Relaxed structures from a DFT study of these cases:
- MoO2Cl2 adsorbed on a full inhibitor layer of methanesulfonic acid (bound by MeSO3H + OH* → CH3SO3* + H2O; 3.6 per nm²), less one molecule per cell, on amorphous Al2O3 with 7.2 OH per nm²
- the reaction O-H* + MoO2Cl2 → O-MoO2Cl* + HCl at a full inhibitor layer of methanesulfonic acid (bound by MeSO3H + OH* → CH3SO3* + H2O; 3.6 per nm²), less one molecule per cell, on amorphous Al2O3 with 7.2 OH per nm²
- the reaction [CH3O3S]* + MoO2Cl2 → Cl* + [CH3O3S]MoO2Cl at a full inhibitor layer of methanesulfonic acid (bound by MeSO3H + OH* → CH3SO3* + H2O; 3.6 per nm²), less one molecule per cell, on amorphous Al2O3 with 7.2 OH per nm²
- the reaction O-H* + MoO2Cl2 → O-MoO2Cl* + HCl at a full inhibitor layer of methanesulfonic acid (bound by MeSO3H + OH* → CH3SO3* + H2O; 3.6 per nm²) on amorphous Al2O3 with 7.2 OH per nm²
- the reaction [CH3O3S]* + MoO2Cl2 → Cl* + [CH3O3S]MoO2Cl at a full inhibitor layer of methanesulfonic acid (bound by MeSO3H + OH* → CH3SO3* + H2O; 3.6 per nm²) on amorphous Al2O3 with 7.2 OH per nm²
- MoO2Cl2 adsorbed on a full inhibitor layer of methanesulfonic acid (bound by MeSO3H + OH* → CH3SO3* + H2O; 3.6 per nm²) on amorphous Al2O3 with 7.2 OH per nm²

They can include metastable forms and reference structures, such as a clean host or a free molecule. Learned potentials proposed many of the starting structures, and made any amorphous part.

A slab (Al36C3H20O67S3), relaxed in r2SCAN+rVV10 with the first 52 atoms held:
129
Lattice="10.3634 0 0 -0.0736 10.699 0 0 0 27.5" pbc="T T F"
H 0.559 4.656 6
H 9.607 0.713 6.199
H 5.632 10.403 6.731
O 0.467 5.129 6.829
O 9.748 10.666 6.761
H 9.216 6.821 7.071
O 5.081 10.394 7.52
H 5.85 3.325 7.611
H 1.074 0.032 7.696
O 8.667 6.339 7.703
O 9.895 2.857 7.856
O 7.309 9.059 7.923
O 7.394 1.112 8.008
O 5.21 2.731 8.013
O 2.407 3.369 8.13
Al 9.449 4.684 8.081
Al 1.776 5.05 8.104
O 2.843 6.349 8.106
Al 8.641 10.293 8.097
O 1.708 0.529 8.281
Al 1.059 2.227 8.485
Al 5.694 1.061 8.626
O 7.882 4.029 8.639
O 9.609 8.793 8.656
Al 8.473 2.212 8.85
Al 5.698 9.097 8.78
Al 8.071 7.672 8.858
O 3.776 9.044 9.201
Al 3.864 3.176 9.336
O 0.419 4.942 9.326
O 9.387 0.712 9.424
Al 3.141 7.388 9.432
O 4.031 1.361 9.509
O 6.329 7.542 9.528
Al 2.936 10.63 9.5
O 5.972 10.427 9.972
Al 6.879 4.149 10.114
O 0.801 2.328 10.245
O 5.134 4.168 10.174
Al 10.305 8.272 10.16
O 1.593 7.613 10.329
O 9.011 7.104 10.36
O 7.605 2.534 10.503
O 2.728 4.054 10.619
Al 0.226 0.58 10.739
O 4.096 6.629 10.674
Al 0.954 4.024 10.781
O 1.936 10.629 10.955
O 7.274 5.504 11.122
Al 5.875 6.843 11.183
O 9.971 9.604 11.252
Al 4.009 4.947 11.604
Al 5.897 10.075 11.64
Al 8.885 5.935 11.723
O 10.077 4.576 11.947
Al 1.99 7.248 12.045
Al 8.049 1.851 12.086
O 9.743 1.295 12.203
O 6.408 8.443 12.223
O 6.905 0.558 12.554
O 2.491 5.641 12.589
O 5.221 5.997 12.629
O 4.44 10.537 12.614
O 0.342 7.486 12.711
Al 2.573 10.446 12.677
O 4.5 3.587 12.771
O 2.795 8.552 12.923
Al 10.123 9.17 12.911
O 7.599 3.105 13.191
O 2.327 1.481 13.323
O 8.683 6.015 13.502
O 0.941 10.257 13.524
Al 0.406 1.264 13.725
Al 3.54 2.577 13.833
Al 6.018 3.426 13.8
Al 5.634 0.4 13.915
Al 9.67 4.444 13.869
Al 7.117 8.472 13.936
O 8.863 8.677 14.006
O 0.095 2.913 14.305
Al 2.274 5.378 14.323
Al 5.162 6.193 14.338
O 5.105 1.941 14.493
Al 9.951 7.066 14.478
O 0.595 5.553 14.599
Al 2.758 8.294 14.684
O 6.641 10.01 14.81
O 9.473 0.794 14.948
O 2.86 3.82 14.91
O 5.985 4.751 14.926
O 3.477 6.638 14.882
O 6.475 7.186 14.902
O 3.631 9.717 15.197
O 1.071 8.065 15.267
O 8.631 4.207 15.393
Al 9.192 2.534 15.629
Al 7.524 5.615 15.599
Al 8.093 0.054 15.687
H 2.444 3.542 15.804
O 8.906 6.801 15.937
H 0.805 8.723 15.961
H 3.513 10.083 16.077
O 7.609 1.694 16.17
H 6.967 2.182 16.745
H 9.063 7.109 16.846
O 8.34 9.733 17.092
O 10.073 2.447 17.202
O 2.034 3.194 17.181
H 0.092 5.224 17.188
O 0.417 9.774 17.195
O 6.959 5.569 17.333
O 6.078 3.283 17.529
S 9.578 9.408 17.926
S 0.804 3.141 17.98
H 4.283 5.303 18.063
C 0.228 4.79 18.178
S 6.468 4.479 18.264
O 9.492 8.029 18.343
H 9.645 4.758 18.718
H 0.979 5.337 18.747
C 4.967 5.157 18.897
H 9.534 0.79 18.993
O 0.961 2.518 19.259
O 7.396 4.287 19.343
C 9.436 10.453 19.326
H 5.194 6.098 19.394
H 4.553 4.436 19.598
H 8.504 10.21 19.831
H -0.072 10.253 19.968

A slab (Al36C3Cl2H20MoO69S3), relaxed in r2SCAN+rVV10 with the first 52 atoms held:
134
Lattice="10.3634 0 0 -0.0736 10.699 0 0 0 27.5" pbc="T T F"
H 0.559 4.656 6
H 9.607 0.713 6.199
H 5.632 10.403 6.731
O 0.467 5.129 6.829
O 9.748 10.666 6.761
H 9.216 6.821 7.071
O 5.081 10.394 7.52
H 5.85 3.325 7.611
H 1.074 0.032 7.696
O 8.667 6.339 7.703
O 9.895 2.857 7.856
O 7.309 9.059 7.923
O 7.394 1.112 8.008
O 5.21 2.731 8.013
O 2.407 3.369 8.13
Al 9.449 4.684 8.081
Al 1.776 5.05 8.104
O 2.843 6.349 8.106
Al 8.641 10.293 8.097
O 1.708 0.529 8.281
Al 1.059 2.227 8.485
Al 5.694 1.061 8.626
O 7.882 4.029 8.639
O 9.609 8.793 8.656
Al 8.473 2.212 8.85
Al 5.698 9.097 8.78
Al 8.071 7.672 8.858
O 3.776 9.044 9.201
Al 3.864 3.176 9.336
O 0.419 4.942 9.326
O 9.387 0.712 9.424
Al 3.141 7.388 9.432
O 4.031 1.361 9.509
O 6.329 7.542 9.528
Al 2.936 10.63 9.5
O 5.972 10.427 9.972
Al 6.879 4.149 10.114
O 0.801 2.328 10.245
O 5.134 4.168 10.174
Al 10.305 8.272 10.16
O 1.593 7.613 10.329
O 9.011 7.104 10.36
O 7.605 2.534 10.503
O 2.728 4.054 10.619
Al 0.226 0.58 10.739
O 4.096 6.629 10.674
Al 0.954 4.024 10.781
O 1.936 10.629 10.955
O 7.274 5.504 11.122
Al 5.875 6.843 11.183
O 9.971 9.604 11.252
Al 4.009 4.947 11.604
Al 5.889 10.074 11.639
Al 8.886 5.934 11.717
O 10.07 4.568 11.945
Al 1.997 7.27 12.044
Al 8.06 1.859 12.085
O 9.749 1.294 12.219
O 6.403 8.443 12.216
O 6.918 0.561 12.529
O 2.492 5.66 12.574
O 5.234 5.983 12.628
O 4.448 10.551 12.646
O 0.347 7.498 12.701
Al 2.572 10.473 12.666
O 4.458 3.597 12.812
O 2.797 8.574 12.93
Al 10.136 9.184 12.915
O 2.308 1.526 13.22
O 7.586 3.099 13.204
O 8.678 6.019 13.492
O 0.953 10.27 13.543
Al 0.419 1.268 13.752
Al 5.997 3.449 13.795
Al 5.688 0.439 13.897
Al 3.52 2.542 13.891
Al 9.67 4.456 13.868
Al 7.126 8.479 13.92
O 8.87 8.677 13.993
O 0.075 2.916 14.331
Al 2.269 5.415 14.304
Al 5.162 6.202 14.335
O 5.13 1.955 14.496
Al 9.954 7.072 14.459
O 0.59 5.558 14.561
Al 2.765 8.295 14.693
O 6.657 10.016 14.786
O 2.86 3.864 14.92
O 3.483 6.642 14.865
O 6.484 7.19 14.883
O 9.442 0.803 14.98
O 5.97 4.755 14.956
O 1.068 8.059 15.244
O 8.616 4.225 15.394
O 3.636 9.64 15.356
Al 9.127 2.541 15.593
Al 7.519 5.645 15.595
Al 8.063 0.042 15.738
H 2.383 3.614 15.738
O 8.921 6.806 15.921
H 0.811 8.669 15.979
O 7.589 1.698 16.201
Cl 2.437 1.302 16.315
H 9.077 7.116 16.829
H 7.006 2.14 16.854
H 4.359 4.68 17.063
O 8.349 9.688 17.108
O 1.462 4.205 17.235
O 0.417 9.687 17.247
Mo 3.741 10.13 17.203
O 9.994 2.558 17.259
O 7.001 5.67 17.338
O 5.365 10.57 17.351
O 3.529 8.577 17.845
O 6.608 3.346 17.986
S 0.485 3.5 18.01
S 9.562 9.328 17.952
C 4.605 5.002 18.074
H 9.301 5.194 18.116
H 4.385 6.059 18.218
S 6.33 4.734 18.326
O 9.45 7.948 18.356
H 4.074 4.392 18.803
H 1.764 1.973 18.934
C 9.822 4.609 18.874
H 9.479 0.691 19.036
O 1.101 2.702 19.173
Cl 2.997 0.439 19.263
C 9.417 10.354 19.368
H 9.105 4.051 19.472
H 0.091 5.254 19.481
O 6.677 5.123 19.662
H 8.492 10.094 19.876
H 10.285 10.161 19.996

A slab (Al36C3ClH19MoO69S3), relaxed in r2SCAN+rVV10 with the first 52 atoms held:
132
Lattice="10.3634 0 0 -0.0736 10.699 0 0 0 27.5" pbc="T T F"
H 0.559 4.656 6
H 9.607 0.713 6.199
H 5.632 10.403 6.731
O 0.467 5.129 6.829
O 9.748 10.666 6.761
H 9.216 6.821 7.071
O 5.081 10.394 7.52
H 5.85 3.325 7.611
H 1.074 0.032 7.696
O 8.667 6.339 7.703
O 9.895 2.857 7.856
O 7.309 9.059 7.923
O 7.394 1.112 8.008
O 5.21 2.731 8.013
O 2.407 3.369 8.13
Al 9.449 4.684 8.081
Al 1.776 5.05 8.104
O 2.843 6.349 8.106
Al 8.641 10.293 8.097
O 1.708 0.529 8.281
Al 1.059 2.227 8.485
Al 5.694 1.061 8.626
O 7.882 4.029 8.639
O 9.609 8.793 8.656
Al 8.473 2.212 8.85
Al 5.698 9.097 8.78
Al 8.071 7.672 8.858
O 3.776 9.044 9.201
Al 3.864 3.176 9.336
O 0.419 4.942 9.326
O 9.387 0.712 9.424
Al 3.141 7.388 9.432
O 4.031 1.361 9.509
O 6.329 7.542 9.528
Al 2.936 10.63 9.5
O 5.972 10.427 9.972
Al 6.879 4.149 10.114
O 0.801 2.328 10.245
O 5.134 4.168 10.174
Al 10.305 8.272 10.16
O 1.593 7.613 10.329
O 9.011 7.104 10.36
O 7.605 2.534 10.503
O 2.728 4.054 10.619
Al 0.226 0.58 10.739
O 4.096 6.629 10.674
Al 0.954 4.024 10.781
O 1.936 10.629 10.955
O 7.274 5.504 11.122
Al 5.875 6.843 11.183
O 9.971 9.604 11.252
Al 4.009 4.947 11.604
Al 5.89 10.059 11.635
Al 8.89 5.933 11.719
O 10.064 4.558 11.939
Al 8.072 1.867 12.074
Al 1.994 7.249 12.052
O 9.752 1.293 12.211
O 6.403 8.436 12.213
O 6.924 0.571 12.487
O 2.486 5.636 12.588
O 5.219 5.993 12.629
O 0.338 7.469 12.689
Al 2.564 10.448 12.68
O 4.456 10.531 12.671
O 4.487 3.584 12.776
Al 10.12 9.15 12.91
O 2.788 8.558 12.972
O 7.595 3.109 13.184
O 2.341 1.453 13.361
O 8.662 5.999 13.491
O 0.928 10.248 13.534
Al 0.371 1.242 13.762
Al 6.017 3.459 13.79
Al 5.739 0.477 13.855
Al 3.548 2.566 13.854
Al 9.632 4.422 13.867
Al 7.112 8.472 13.931
O 8.855 8.637 13.978
O 0.071 2.899 14.314
Al 2.243 5.342 14.32
Al 5.139 6.204 14.339
O 5.135 1.958 14.494
Al 9.914 7.042 14.469
O 0.564 5.53 14.58
Al 2.703 8.229 14.726
O 6.672 10.04 14.756
O 2.845 3.794 14.923
O 5.97 4.769 14.925
O 3.446 6.597 14.884
O 6.43 7.217 14.91
O 9.432 0.79 14.99
O 1.009 8.027 15.248
O 8.601 4.2 15.397
Al 7.489 5.6 15.636
O 3.536 9.518 15.565
Al 9.189 2.54 15.671
Al 8.041 0.07 15.78
H 2.432 3.59 15.837
O 8.863 6.793 15.935
H 0.77 8.68 15.963
O 7.617 1.721 16.251
H 6.933 2.193 16.791
H 9.023 7.124 16.836
O 8.432 9.684 17.085
O 10.131 2.511 17.208
O 1.945 3.609 17.245
O 0.505 9.706 17.168
H 10.136 5.328 17.28
Mo 4.108 9.823 17.312
O 5.722 10.335 17.281
O 6.916 5.543 17.354
O 5.943 3.288 17.463
H 4.19 5.392 17.945
S 9.664 9.369 17.917
S 0.731 3.346 18.026
S 6.324 4.459 18.244
O 4.03 8.378 18.176
C 10.303 4.89 18.262
O 9.566 7.996 18.348
Cl 3.04 0.724 18.375
H 9.362 4.727 18.786
C 4.821 5.184 18.807
H 9.698 0.773 18.942
H 0.611 5.512 18.852
O 0.953 2.719 19.294
H 5.057 6.101 19.341
C 9.56 10.444 19.295
O 7.192 4.217 19.362
H 4.338 4.457 19.458
H 8.618 10.248 19.801
H 0.043 10.221 19.943

A slab (Al36C3Cl2H20MoO69S3), relaxed in r2SCAN+rVV10 with the first 52 atoms held:
134
Lattice="10.3634 0 0 -0.0736 10.699 0 0 0 27.5" pbc="T T F"
H 0.559 4.656 6
H 9.607 0.713 6.199
H 5.632 10.403 6.731
O 0.467 5.129 6.829
O 9.748 10.666 6.761
H 9.216 6.821 7.071
O 5.081 10.394 7.52
H 5.85 3.325 7.611
H 1.074 0.032 7.696
O 8.667 6.339 7.703
O 9.895 2.857 7.856
O 7.309 9.059 7.923
O 7.394 1.112 8.008
O 5.21 2.731 8.013
O 2.407 3.369 8.13
Al 9.449 4.684 8.081
Al 1.776 5.05 8.104
O 2.843 6.349 8.106
Al 8.641 10.293 8.097
O 1.708 0.529 8.281
Al 1.059 2.227 8.485
Al 5.694 1.061 8.626
O 7.882 4.029 8.639
O 9.609 8.793 8.656
Al 8.473 2.212 8.85
Al 5.698 9.097 8.78
Al 8.071 7.672 8.858
O 3.776 9.044 9.201
Al 3.864 3.176 9.336
O 0.419 4.942 9.326
O 9.387 0.712 9.424
Al 3.141 7.388 9.432
O 4.031 1.361 9.509
O 6.329 7.542 9.528
Al 2.936 10.63 9.5
O 5.972 10.427 9.972
Al 6.879 4.149 10.114
O 0.801 2.328 10.245
O 5.134 4.168 10.174
Al 10.305 8.272 10.16
O 1.593 7.613 10.329
O 9.011 7.104 10.36
O 7.605 2.534 10.503
O 2.728 4.054 10.619
Al 0.226 0.58 10.739
O 4.096 6.629 10.674
Al 0.954 4.024 10.781
O 1.936 10.629 10.955
O 7.274 5.504 11.122
Al 5.875 6.843 11.183
O 9.971 9.604 11.252
Al 4.009 4.947 11.604
Al 5.91 10.099 11.639
Al 8.883 5.935 11.715
O 10.068 4.563 11.951
Al 8.02 1.809 12.088
Al 1.99 7.277 12.066
O 9.736 1.303 12.203
O 6.395 8.441 12.219
O 4.4 10.526 12.479
O 6.881 0.543 12.601
O 2.47 5.651 12.551
O 5.228 5.988 12.624
O 0.311 7.486 12.703
Al 2.558 10.408 12.687
O 4.504 3.588 12.779
Al 10.096 9.17 12.912
O 2.766 8.536 13.025
O 7.637 3.077 13.216
O 2.295 1.474 13.25
O 8.66 5.995 13.501
O 0.907 10.253 13.535
Al 0.407 1.243 13.707
Al 3.501 2.568 13.777
Al 6.022 3.345 13.783
Al 9.666 4.434 13.836
Al 7.086 8.467 13.914
Al 5.347 0.245 13.999
O 8.829 8.676 14.009
O 0.174 2.914 14.342
Al 2.269 5.428 14.285
Al 5.174 6.147 14.337
Al 9.941 7.059 14.448
O 5.039 1.903 14.482
O 0.579 5.553 14.564
H 1.607 3.37 14.778
O 2.566 3.736 14.769
O 3.5 6.613 14.822
O 6.557 9.981 14.822
O 9.394 0.838 14.905
O 6.029 4.698 14.882
O 6.488 7.16 14.895
Al 2.836 8.343 14.852
O 3.683 10.065 14.854
O 1.04 8.092 15.23
O 8.67 4.196 15.384
Al 7.553 5.598 15.539
Al 8.008 0.087 15.63
Al 9.172 2.533 15.619
H 3.35 10.577 15.606
O 8.947 6.764 15.961
H 0.818 8.398 16.121
O 7.598 1.726 16.233
O 1.804 1.167 16.337
H 8.714 7.501 16.538
O 3.237 8.376 16.736
H 6.938 2.197 16.786
O 10.23 2.448 17.133
H 2.401 3.778 17.262
O 4.514 5.215 17.307
O 6.952 5.485 17.278
Cl 8.496 9.566 17.347
S 1.163 1.801 17.473
O 5.965 3.278 17.719
S 5.767 4.721 17.824
O 1.37 9.081 18.036
H 3.722 0.067 18.068
C 2.188 3.09 18.077
S 2.801 8.57 18.128
H 3.123 2.645 18.418
O 0.959 0.901 18.621
H 4.819 9.561 18.692
C 3.786 9.906 18.722
H 1.669 3.59 18.892
O 2.943 7.45 18.992
C 5.845 5.122 19.541
H 5.718 6.197 19.642
Mo 0.151 9.763 19.601
H 3.484 10.132 19.742
O 9.761 8.279 19.791
H 6.807 4.8 19.934
H 5.028 4.601 20.038
Cl 8.979 0.462 20.426
O 1.334 9.776 20.788

A slab (Al36C2ClH17O64S2), relaxed in r2SCAN+rVV10 with the first 52 atoms held:
122
Lattice="10.3634 0 0 -0.0736 10.699 0 0 0 27.5" pbc="T T F"
H 0.559 4.656 6
H 9.607 0.713 6.199
H 5.632 10.403 6.731
O 0.467 5.129 6.829
O 9.748 10.666 6.761
H 9.216 6.821 7.071
O 5.081 10.394 7.52
H 5.85 3.325 7.611
H 1.074 0.032 7.696
O 8.667 6.339 7.703
O 9.895 2.857 7.856
O 7.309 9.059 7.923
O 7.394 1.112 8.008
O 5.21 2.731 8.013
O 2.407 3.369 8.13
Al 9.449 4.684 8.081
Al 1.776 5.05 8.104
O 2.843 6.349 8.106
Al 8.641 10.293 8.097
O 1.708 0.529 8.281
Al 1.059 2.227 8.485
Al 5.694 1.061 8.626
O 7.882 4.029 8.639
O 9.609 8.793 8.656
Al 8.473 2.212 8.85
Al 5.698 9.097 8.78
Al 8.071 7.672 8.858
O 3.776 9.044 9.201
Al 3.864 3.176 9.336
O 0.419 4.942 9.326
O 9.387 0.712 9.424
Al 3.141 7.388 9.432
O 4.031 1.361 9.509
O 6.329 7.542 9.528
Al 2.936 10.63 9.5
O 5.972 10.427 9.972
Al 6.879 4.149 10.114
O 0.801 2.328 10.245
O 5.134 4.168 10.174
Al 10.305 8.272 10.16
O 1.593 7.613 10.329
O 9.011 7.104 10.36
O 7.605 2.534 10.503
O 2.728 4.054 10.619
Al 0.226 0.58 10.739
O 4.096 6.629 10.674
Al 0.954 4.024 10.781
O 1.936 10.629 10.955
O 7.274 5.504 11.122
Al 5.875 6.843 11.183
O 9.971 9.604 11.252
Al 4.009 4.947 11.604
Al 5.908 10.082 11.637
Al 8.883 5.935 11.721
O 10.072 4.571 11.948
Al 1.978 7.25 12.037
Al 8.07 1.841 12.093
O 9.767 1.288 12.234
O 6.419 8.451 12.224
O 6.896 0.574 12.558
O 2.483 5.651 12.569
O 5.222 6.007 12.638
O 4.442 10.53 12.585
O 0.326 7.486 12.708
Al 2.579 10.431 12.668
O 4.5 3.602 12.783
O 2.789 8.543 12.903
Al 10.111 9.175 12.91
O 2.331 1.474 13.206
O 7.625 3.108 13.196
O 8.664 5.993 13.504
O 0.946 10.228 13.548
Al 0.456 1.227 13.795
Al 3.516 2.56 13.796
Al 6.025 3.418 13.776
Al 5.593 0.395 13.913
Al 9.666 4.436 13.852
Al 7.107 8.496 13.94
O 8.859 8.661 14.012
O 0.172 2.927 14.326
Al 2.269 5.42 14.304
Al 5.171 6.2 14.355
O 5.086 1.95 14.486
Al 9.926 7.061 14.465
O 0.583 5.573 14.572
Al 2.76 8.331 14.671
H 1.617 3.367 14.795
O 2.576 3.736 14.769
O 6.619 10.035 14.811
O 9.386 0.829 14.929
O 6.017 4.743 14.9
O 3.471 6.662 14.853
O 6.488 7.196 14.907
O 3.553 9.828 15.117
O 1.066 8.091 15.291
O 8.669 4.192 15.397
Al 7.554 5.604 15.573
Al 9.215 2.534 15.671
H 3.058 10.447 15.678
Al 8.04 0.08 15.753
O 1.745 1.175 15.867
H 0.764 8.781 15.898
O 8.936 6.771 15.97
O 7.637 1.743 16.297
H 8.707 7.523 16.537
H 6.977 2.208 16.853
O 0.006 2.389 17.084
S 1.235 1.516 17.215
H 2.581 3.458 17.322
O 6.956 5.507 17.304
O 4.519 5.271 17.378
Cl 8.395 9.496 17.4
O 5.955 3.309 17.733
S 5.774 4.749 17.865
H 3.352 2.027 18.049
C 2.422 2.586 17.952
O 1.023 0.381 18.062
H 2.043 2.871 18.931
C 5.899 5.127 19.584
H 5.819 6.206 19.702
H 6.858 4.767 19.949
H 5.08 4.623 20.092
